Relaxed structures from a DFT study of a free-standing 0.79 nm diameter [2-1-10] nanowire of VSi2 (P6222); 18 atoms per repeat

They can include metastable forms, forms that only their symmetry keeps from distorting, and reference structures, such as a clean host or a free molecule. Many lattices were held, and may come from another functional.

A wire (12 Si and 6 V atoms), relaxed in PBEsol:
18
Lattice="4.5326 0 0 0 17.9 0 0 -8.95 15.5018" pbc="T F F"
Si 0.012 3.021 4.45
Si 0.067 5.451 4.639
V 2.321 4.04 4.809
Si 1.103 1.778 6.215
Si 3.325 7.565 6.483
V 3.307 2.682 6.743
Si 3.281 5.226 6.666
V 1.059 6.508 6.695
Si 0.968 4.054 6.754
V 1.215 2.677 8.748
Si 3.556 4.048 8.746
Si 1.242 5.219 8.841
V 3.465 6.502 8.819
Si 1.198 7.558 9.036
Si 3.419 1.768 9.269
V 2.201 4.021 10.691
Si 4.456 5.431 10.87
Si 4.51 3 11.042

A wire (12 Si and 6 V atoms), relaxed in PBEsol:
18
Lattice="4.5326 0 0 0 17.9 0 0 -8.95 15.5018" pbc="T F F"
Si 4.528 3.222 4.586
Si 0.005 5.728 4.586
V 2.266 4.475 4.723
Si 1.095 1.6 6.29
Si 3.438 7.35 6.291
Si 1.097 3.919 6.695
Si 3.436 5.031 6.695
V 3.361 2.542 6.771
V 1.171 6.408 6.771
V 1.171 2.542 8.73
V 3.361 6.408 8.73
Si 3.436 3.919 8.807
Si 1.097 5.031 8.807
Si 3.438 1.6 9.211
Si 1.095 7.35 9.211
V 2.266 4.475 10.779
Si 0.005 3.222 10.916
Si 4.528 5.728 10.916

A wire (12 Si and 6 V atoms), relaxed in r2SCAN:
18
Lattice="4.5326 0 0 0 17.9 0 0 -8.95 15.5018" pbc="T F F"
Si 0.008 2.993 4.406
Si 0.066 5.416 4.611
V 2.319 4.045 4.766
Si 1.138 1.809 6.137
Si 3.331 7.574 6.498
Si 0.967 4.071 6.741
Si 3.295 5.229 6.654
V 1.063 6.516 6.678
V 3.333 2.668 6.772
V 1.189 2.663 8.719
Si 3.556 4.065 8.759
V 3.46 6.51 8.836
Si 1.227 5.224 8.852
Si 1.193 7.567 9.022
Si 3.385 1.799 9.349
V 2.203 4.03 10.734
Si 4.457 5.397 10.896
Si 4.515 2.973 11.087
